Relaxed structures: amorphous Mg39Hf38Al23 oxide

A learned potential made each cell by melting and quenching, and DFT then relaxed it at 0 K.

A cell of the glass, with its volume free (Al10Hf15Mg16O61), relaxed in r2SCAN+rVV10:
102
Lattice="10.5991 0 0 0 10.5991 0 0 0 10.5991" pbc="T T T"
O 7.055 2.816 0.218
O 1.96 3.193 0.248
Al 4.983 9.398 0.536
O 8.793 0.447 0.594
O 5.723 5.712 0.591
O 10.56 6.969 0.559
Mg 9.109 8.325 0.607
Al 7.161 1.121 0.708
Al 5.679 3.933 0.832
Mg 8.686 3.99 1.247
Hf 3.712 6.206 1.444
O 0.461 9.757 1.353
O 3.438 1.567 1.783
O 1.952 5.314 1.97
Al 0.413 6.175 2.029
O 7.714 7.944 2.039
O 4.288 4.178 2.059
O 3.055 7.88 2.214
Hf 2.414 3.218 2.273
O 6.864 4.184 2.322
O 5.177 9.467 2.265
Hf 10.14 0.794 2.354
O 6.585 1.117 2.408
O 8.857 2.507 2.566
O 9.813 5.007 2.588
Mg 6.943 6.156 2.648
Mg 4.705 0.846 3.048
O 0.675 2.487 2.975
Mg 1.452 8.888 2.97
O 0.183 7.451 3.234
Hf 7.2 9.505 3.181
Al 7.132 2.673 3.287
O 4.96 6.303 3.255
O 8.732 0.086 3.5
Al 4.693 4.485 3.878
Hf 4.311 8.287 3.944
O 0.592 10.476 3.861
O 5.452 2.803 4.087
Hf 9.914 3.618 4.14
O 2.945 4.035 4.28
O 7.959 5.742 4.482
O 2.602 8.837 4.636
O 5.822 9.601 4.61
O 3.711 0.954 4.703
Hf 9.603 6.899 4.69
O 8.171 8.468 4.727
O 7.994 3.075 4.84
Mg 2.104 0.071 5.053
Mg 9.678 9.865 5.069
O 0.143 5.249 5.21
Al 4.626 2.123 5.553
O 5.389 4.902 5.584
O 0.475 2.755 5.678
O 4.928 7.502 5.673
O 10.289 8.185 6.132
Mg 6.601 8.444 6.084
Hf 1.962 4.077 6.214
Hf 7.346 4.892 6.24
O 9.322 0.599 6.369
Mg 7.88 1.83 6.426
Al 4.415 6.095 6.484
O 5.926 1.566 6.644
O 3.724 3.168 6.687
O 2.654 5.98 6.653
O 1.554 0.508 6.814
Al 0.133 1.465 6.869
O 8.718 3.706 7.112
O 7.617 6.711 7.094
Mg 1.221 7.318 7.073
O 7.441 9.465 7.608
O 4.558 9.376 7.783
Mg 2.936 0.038 7.987
Hf 9.038 8.038 7.95
O 4.922 6.383 8.143
Mg 5.031 3.024 8.228
O 6.562 4.353 8.229
O 10.366 6.57 8.176
Hf 5.953 0.162 8.251
O 1.593 3.731 8.259
O 1.99 8.615 8.403
O 10.144 1.901 8.511
O 7.54 1.492 8.619
O 4.285 1.241 8.744
Hf 8.314 3.34 9.027
Hf 3.8 7.88 8.976
Mg 9.059 0.362 9.098
O 10.047 9.332 9.253
Al 0.8 2.674 9.542
Hf 6.6 6.286 9.452
Mg 2.842 4.506 9.593
O 1.615 0.885 9.716
O 8.062 7.636 9.667
Mg 10.06 5.689 9.824
O 4.51 3.543 10.076
O 8.142 5.12 10.145
O 3.002 6.355 10.148
Hf 1.274 9.597 10.142
O 5.4 7.959 10.229
O 10.021 3.644 10.268
O 6.061 0.027 10.424
Mg 3.42 1.76 10.432
O 3.341 9.453 10.446

A cell of the glass, with its volume free (Al8Hf15Mg15O57), relaxed in r2SCAN+rVV10:
95
Lattice="10.3591 0 0 0 10.3591 0 0 0 10.3591" pbc="T T T"
O 0.287 0.92 0.165
O 5.464 8.468 0.37
Mg 3.642 9.449 0.425
O 3.492 3.457 0.504
Hf 9.476 9.57 0.489
O 3.578 0.964 0.751
Mg 6.901 3.639 0.842
O 6.992 5.59 0.893
Al 8.736 6.018 0.916
Mg 10.164 2.774 1.139
O 8.879 7.708 1.275
O 1.707 6.027 1.379
O 2.153 8.606 1.379
O 4.459 6.239 1.627
O 9.551 4.904 2.087
Al 5.866 8.89 2.057
Hf 3.202 2.399 2.218
O 6.946 10.248 2.249
O 9.722 9.759 2.522
O 1.367 3.4 2.623
Al 0.883 5.115 2.621
Mg 1.26 9.712 2.637
O 6.498 3.497 2.705
Hf 3.058 7.211 2.71
O 9.412 2.137 2.815
O 4.238 9.018 2.757
Hf 5.771 5.533 3.006
O 6.629 7.621 3.087
O 1.948 1.011 3.235
Mg 8.771 8.02 3.2
O 4.138 3.883 3.323
O 4.447 1.268 3.424
Mg 8.376 3.684 3.45
Hf 8.274 0.61 3.509
O 1.781 5.905 3.984
O 7.567 5.355 4.063
O 2.013 8.607 4.065
O 4.409 6.483 4.15
Hf 0.784 2.176 4.492
Hf 5.443 2.649 4.492
Hf 3.531 10.13 4.549
O 9.85 7.07 4.562
O 7.319 2.008 4.696
O 7.995 9.25 4.656
Al 6.506 8.231 4.771
Mg 3.297 4.876 4.868
O 9.594 3.767 5.125
O 9.723 0.902 5.162
O 5.26 9.341 5.215
O 2.215 3.231 5.481
Hf 8.817 5.664 5.549
Hf 1.34 7.274 5.588
O 5.152 4.191 5.732
O 2.03 0.716 5.808
O 7.156 7.085 5.91
O 4.495 1.382 6
Mg 9.014 9.776 6.248
Mg 8.605 2.179 6.252
O 2.79 8.505 6.412
O 3.226 5.915 6.629
Al 2.941 2.093 6.672
Mg 5.707 10.348 6.843
O 0.299 6.015 6.889
O 0.138 8.656 6.872
O 7.636 0.508 7.177
Al 4.495 4.752 7.251
Mg 1.805 9.829 7.493
O 8.289 5.686 7.578
Al 6.808 6.929 7.612
O 7.711 3.222 7.658
O 5.583 8.382 7.735
O 10.026 2.212 7.859
O 3.734 3.31 7.89
Hf 3.774 7.515 7.873
O 2.33 1.314 8.331
O 5.48 5.884 8.252
Hf 9.693 7.247 8.265
Hf 9.313 4.034 8.623
O 7.888 7.954 8.629
O 5.474 0.609 8.748
Hf 7.314 1.67 8.888
O 2.863 8.907 9.013
Al 0.842 1.864 9.123
Mg 6.509 9.243 9.297
O 3.14 6.319 9.417
Hf 4.134 2.051 9.511
O 0.199 8.46 9.592
O 5.923 2.827 9.837
O 0.804 3.52 9.787
O 9.67 5.788 9.759
O 7.96 0.073 9.976
O 8.523 3.06 10.211
Mg 1.789 7.524 10.249
Mg 2.28 4.787 10.255
Mg 5.305 6.385 10.302

A cell of the glass, with its volume free (Al10Hf15Mg16O61), relaxed in r2SCAN+rVV10:
102
Lattice="10.5798 0 0 0 10.5798 0 0 0 10.5798" pbc="T T T"
O 7.201 3.103 0.054
O 1.768 4.546 0.111
O 8.792 8.86 0.083
Hf 4.222 0.395 0.222
O 9.528 4.312 0.203
Mg 5.427 4.024 0.404
O 4.689 6.087 0.373
Al 8.885 7.16 0.354
O 3.585 8.98 0.507
Al 0.384 5.579 0.741
O 2.368 0.866 0.811
Hf 1.32 2.54 0.814
O 5.986 9.576 1.041
O 10.087 1.689 1.077
O 1.664 6.811 1.344
O 7.779 0.834 1.545
Hf 8.548 2.916 1.528
Mg 3.117 5.292 1.575
Hf 4.854 7.794 1.634
O 9.646 6.562 1.873
O 4.662 1.06 2.102
O 0.067 9.359 2.079
O 2.604 3.368 2.345
O 5.182 4.174 2.306
O 0.048 4.173 2.391
O 6.617 6.961 2.36
Mg 2.712 0.505 2.708
O 7.857 4.532 2.651
Hf 9.784 0.417 2.773
Hf 6.268 0.074 2.924
O 3.815 6.662 2.923
Hf 1.204 8.046 2.918
Al 6.303 5.313 2.964
Al 9.365 5.295 3.042
O 0.972 1.506 3.146
Mg 4.36 2.724 3.357
O 2.586 9.283 3.388
Al 1.305 3.583 3.545
O 8.737 2.157 3.559
O 5.278 9.021 3.561
O 8.073 10.023 3.779
O 1.951 5.278 4.135
O 6.05 1.64 4.265
Mg 6.501 7.667 4.278
O 3.266 1.297 4.415
Al 3.812 5.827 4.491
O 5.768 5.82 4.596
O 9.683 5.499 4.702
O 10.478 10.36 4.665
Al 7.579 2.234 4.926
O 0.721 7.687 4.905
Mg 3.671 9.114 5.044
O 0.873 3.076 5.176
O 4.063 4.13 5.167
Al 0.719 5.971 5.19
Hf 1.419 1.109 5.282
O 7.509 3.831 5.654
O 3.499 7.098 5.739
O 7.707 8.16 5.673
Hf 8.867 9.829 5.653
Mg 4.46 1.364 5.961
O 8.155 1.06 6.227
O 5.03 10.022 6.239
Mg 2.387 3.891 6.317
Mg 9.4 4.356 6.311
O 2.206 10.039 6.354
Hf 5.727 4.456 6.468
O 0.859 5.163 6.724
Mg 1.042 8.569 6.732
O 2.66 2.026 6.892
O 5.521 2.548 7.007
O 0.101 0.915 7.074
O 6.265 6.339 7.224
O 9.655 8.692 7.284
Al 3.318 6.725 7.465
Hf 7.875 7.402 7.518
Al 9.162 1.522 7.683
O 9.021 5.756 7.745
O 3.585 4.984 7.756
O 9.006 3.205 7.943
O 1.805 7.334 8.113
Hf 5.146 9.543 8.082
Hf 1.818 0.713 8.275
Mg 0.33 6.103 8.298
O 4.39 7.739 8.457
O 7.023 8.903 8.597
O 3.62 0.033 8.828
O 6.18 4.38 8.771
Mg 5.762 2.418 8.885
O 8.789 0.54 9.065
Mg 9.875 9.45 9.123
Mg 2.904 3.728 9.184
Mg 5.601 6.301 9.196
O 1.115 9.692 9.235
Hf 8.18 4.49 9.274
O 5.91 0.532 9.422
O 1.441 2.351 9.376
O 7.608 6.422 9.91
O 10.392 6.735 10.027
Mg 2.05 8.169 10.038
O 4.264 2.65 10.155
Hf 7.501 10.323 10.396

A cell of the glass, with its volume free (Al8Hf15Mg15O57), relaxed in r2SCAN+rVV10:
95
Lattice="10.3009 0 0 0 10.3009 0 0 0 10.3009" pbc="T T T"
O 6.573 5.638 0.056
Mg 10.048 8.199 0.232
O 5.445 2.987 0.341
Hf 3.383 7.389 0.265
O 8.905 3.542 0.437
Mg 8.658 5.612 0.385
O 1.384 7.14 0.352
Mg 1.405 1.915 0.601
O 7.321 0.075 0.816
Al 1.425 5.359 0.947
O 5.303 7.979 0.998
O 3.224 5.552 1.307
Hf 5.93 1.433 1.536
O 2.952 8.918 1.547
O 1.285 3.594 1.69
O 9.923 9.48 1.658
Mg 4.204 3.887 1.795
O 10.171 5.704 1.785
Al 9.812 3.912 1.945
Hf 6.335 6.493 2.001
O 7.874 5.126 2.2
O 7.886 7.802 2.298
O 1.388 1.037 2.395
O 4.209 1.972 2.483
Hf 1.408 9.357 2.71
Hf 8.141 9.729 2.67
Mg 4.46 9.064 2.821
O 6.913 2.356 2.906
O 5.366 4.978 2.97
O 6 10.257 3.082
Mg 9.166 6.543 3.332
O 9.276 3.39 3.508
Hf 2.632 1.902 3.734
O 5.207 7.473 3.689
O 2.312 7.15 3.764
Hf 7.272 4.133 3.885
O 0.069 8.493 4.044
O 2.89 10.074 4.019
O 9.241 0.677 4.064
O 3.299 3.94 4.13
Hf 3.81 5.957 4.177
O 7.428 6.101 4.4
Mg 5.779 1.443 4.495
O 7.844 8.992 4.822
O 10.031 5.803 4.955
Hf 9.699 2.364 5.161
O 5.872 3.404 5.214
O 1.332 2.245 5.294
Al 9.439 9.655 5.277
O 3.959 1.666 5.434
Hf 1.028 7.167 5.427
Hf 6.596 7.54 5.409
O 8.201 3.619 5.849
O 5.014 6.163 5.936
Mg 3.387 10.03 5.914
Hf 4.064 3.605 6.103
O 2.663 5.512 6.079
O 6.696 1.164 6.242
O 2.633 8.203 6.411
O 5.217 9.003 6.385
O 10.262 8.685 6.451
O 9.597 0.836 6.621
Mg 9.108 5.281 6.667
Al 6.918 2.823 6.854
O 7.719 6.86 7.019
O 0.124 3.687 7.313
Al 6.132 10.226 7.331
Mg 1.371 2.014 7.415
Hf 4.11 7.266 7.424
O 2.358 0.359 7.508
O 0.417 6.528 7.47
O 5.543 3.544 7.737
O 2.887 3.283 7.751
Mg 1.42 8.951 7.822
Hf 1.683 5.042 7.913
Mg 9.14 7.966 7.89
O 7.53 9.613 8.228
O 7.944 2.41 8.415
Hf 9.054 0.658 8.523
O 5.059 0.593 8.555
O 8.349 4.946 8.631
O 5.716 7.461 8.623
Al 7.152 6.381 8.745
O 3.228 6.085 8.796
Al 3.394 0.159 8.932
Mg 4.353 2.585 9.034
Al 9.626 3.551 9.037
O 3.223 8.703 8.979
O 10.205 9.356 8.992
O 0.206 1.908 9.249
Mg 6.971 3.743 9.681
O 0.781 4.656 9.666
O 8.38 7.414 9.71
O 3.057 1.426 10.05
Mg 6.704 8.776 9.955

A cell of the glass, with its volume free (Al10Hf15Mg15O60), relaxed in r2SCAN+rVV10:
100
Lattice="10.5526 0 0 0 10.5526 0 0 0 10.5526" pbc="T T T"
O 7.488 2.035 0.003
O 0.299 8.447 0.128
O 2.312 6.546 0.31
O 8.055 7.26 0.312
O 7.925 10.059 0.393
Hf 3.839 0.786 0.695
Mg 3.278 8.12 0.741
Hf 6.213 3.52 0.807
Al 1.067 9.928 0.767
O 4.11 4.454 0.916
O 5.144 8.005 1.137
Mg 9.217 8.745 1.08
O 1.847 1.178 1.211
O 10.08 2.399 1.21
O 6.693 5.413 1.21
Mg 10.231 4.358 1.319
O 4.92 2.192 1.456
Hf 8.449 1.151 1.604
Mg 4.941 6.163 1.64
Mg 0.971 7.04 1.704
O 10.142 10.44 1.826
Al 8.091 6.427 1.959
O 2.039 8.938 2.133
O 9.679 7.364 2.408
O 4.419 0.002 2.529
O 7.272 2.764 2.503
O 1.096 5.057 2.476
O 8.814 4.914 2.557
Mg 5.887 9.113 2.607
Mg 3.214 4.142 2.746
Mg 0.581 1.416 2.846
O 3.536 6.094 2.947
O 7.295 0.088 3.069
O 7.184 7.568 3.155
Mg 5.594 1.652 3.365
O 9.338 1.968 3.709
Al 8.505 3.655 3.701
Hf 3.038 9.706 3.758
O 1.641 2.896 3.902
O 4.566 3.294 3.962
Al 0.906 4.55 4.138
O 4.653 8.406 4.096
Mg 9.159 7.718 4.205
O 1.301 0.208 4.41
Hf 8.325 0.639 4.776
Hf 3.452 6.756 4.775
Al 6.462 7.335 4.765
O 9.886 4.429 4.921
O 5.423 5.936 4.855
O 7.332 3.786 5.027
Al 5.585 4.217 5.005
O 2.203 8.363 5.019
O 9.201 9.471 5.136
O 3.818 0.599 5.178
O 2.063 5.324 5.207
O 6.554 1.292 5.361
Hf 2.333 1.837 5.482
O 7.99 6.786 5.548
O 10.481 7.371 5.807
Hf 0.627 9.237 6
O 6.279 8.595 6.07
Mg 5.346 0.183 6.399
Hf 9.487 5.747 6.498
O 8.871 1.51 6.718
O 5.483 3.821 6.709
O 3.801 6.751 6.847
Hf 7.319 2.888 6.903
O 2.958 3.059 6.874
O 1.239 0.775 6.971
Mg 8.176 8.565 7.055
Mg 2.405 5.185 7.166
Hf 5.13 7.969 7.607
O 8.299 4.472 7.69
O 0.509 5.163 7.748
O 4.195 9.74 7.681
O 9.715 9.735 7.7
O 1.537 8.758 7.777
Al 10.204 0.923 7.943
O 6.034 1.589 7.941
O 8.877 6.994 8.179
Hf 4.435 3.202 8.329
O 6.898 9.259 8.436
Hf 2.472 10.375 8.495
O 3.373 4.769 8.829
Mg 10.458 8.169 8.836
O 10.25 2.465 8.869
O 5.975 6.889 9.033
Al 10.481 4.186 9.062
O 3.456 1.631 9.319
Hf 6.857 0.422 9.431
O 6.169 4.014 9.365
Hf 7.667 5.757 9.391
O 0.689 0.427 9.614
O 9.342 4.903 10.196
O 1.277 3.829 10.337
Mg 6.504 8.368 10.349
O 2.75 9.699 10.347
Al 2.743 4.944 10.439
O 5.333 10.339 10.358
Al 0.719 2.052 10.458

A cell of the glass, with its volume free (Al8Hf15Mg15O57), relaxed in r2SCAN+rVV10:
95
Lattice="10.4329 0 0 0 10.4329 0 0 0 10.4329" pbc="T T T"
O 8.094 7.149 0.047
Mg 8.994 2.792 0.06
Al 0.379 4.687 0.071
O 4.822 9.183 0.062
Al 9.85 7.363 0.311
O 2.791 2.25 0.353
Mg 7.187 5.432 0.428
Hf 6.543 8.446 0.709
O 10.13 1.357 0.801
O 1.889 4.848 0.894
O 9.545 4.436 1.287
O 2.854 7.298 1.292
Hf 3.093 9.244 1.265
Mg 6.049 3.018 1.391
Mg 8.301 0.442 1.563
O 7.802 2.354 1.578
O 4.057 5.04 1.902
O 0.04 7.306 1.953
Hf 2.938 3.217 2.081
O 6.775 4.773 2.276
O 6.902 9.642 2.313
O 5.84 7.436 2.437
Mg 0.278 1.225 2.612
Hf 1.85 6.12 2.666
O 1.669 9.558 2.659
O 4.77 2.641 2.754
O 4.272 9.926 2.775
Hf 8.55 3.848 2.946
O 2.138 1.66 3.036
O 9.436 10.24 3.039
O 1.77 4.271 3.377
Hf 5.202 5.776 3.405
Hf 10.399 8.672 3.525
Hf 5.773 8.94 3.834
O 9.917 2.575 3.911
O 3.357 6.705 3.933
Hf 2.843 0.096 4.18
O 7.314 2.6 4.287
Al 5.542 2.661 4.349
O 0.813 6.771 4.316
O 8.848 5.16 4.495
Mg 1.224 3.208 4.918
O 5.446 4.386 4.887
O 6.03 7.073 5.014
O 4.653 1.332 5.121
O 9.134 8.039 5.064
O 1.273 9.347 5.076
O 4.02 9.143 5.244
O 6.866 9.811 5.351
O 1.916 1.324 5.551
Hf 8.814 2.211 5.635
Al 9.815 6.409 5.604
Hf 2.323 7.563 5.63
Mg 7.246 5.07 5.815
O 9.429 0.329 6.006
Al 8.389 9.29 6.052
O 2.553 3.852 6.187
Mg 3.477 2.15 6.435
O 10.306 3.2 6.519
Mg 5.322 10.295 6.455
O 3.719 6.628 6.654
O 0.817 6.765 6.744
Al 5.373 7.104 6.681
Hf 0.946 0.289 6.958
O 7.622 3.247 6.978
Mg 4.009 4.771 6.974
O 8.747 5.892 6.96
O 4.958 3.126 7.475
O 6.121 5.644 7.494
O 2.073 9.113 7.459
O 5.443 8.562 7.631
O 8.4 8.775 7.738
Mg 1.458 3.628 7.793
Mg 9.195 4.22 7.913
O 4.418 0.612 8.054
O 2.097 1.759 8.093
Al 6.424 3.83 8.296
Mg 7.84 6.904 8.338
O 10.131 0.574 8.517
Mg 1.087 7.521 8.547
Hf 3.774 9.173 8.698
O 3.183 4.394 8.928
Hf 3.933 2.346 9.145
Al 9.102 9.706 9.11
O 2.978 7.34 9.181
O 0.105 3.48 9.278
O 7.824 4.296 9.375
O 0.119 6.165 9.67
O 10.358 8.683 9.761
Mg 1.095 1.23 9.896
O 5.588 3.171 9.952
O 2.45 10.11 10.057
Hf 3.659 5.877 10.328
O 5.571 6.467 10.334
O 7.818 9.879 10.304
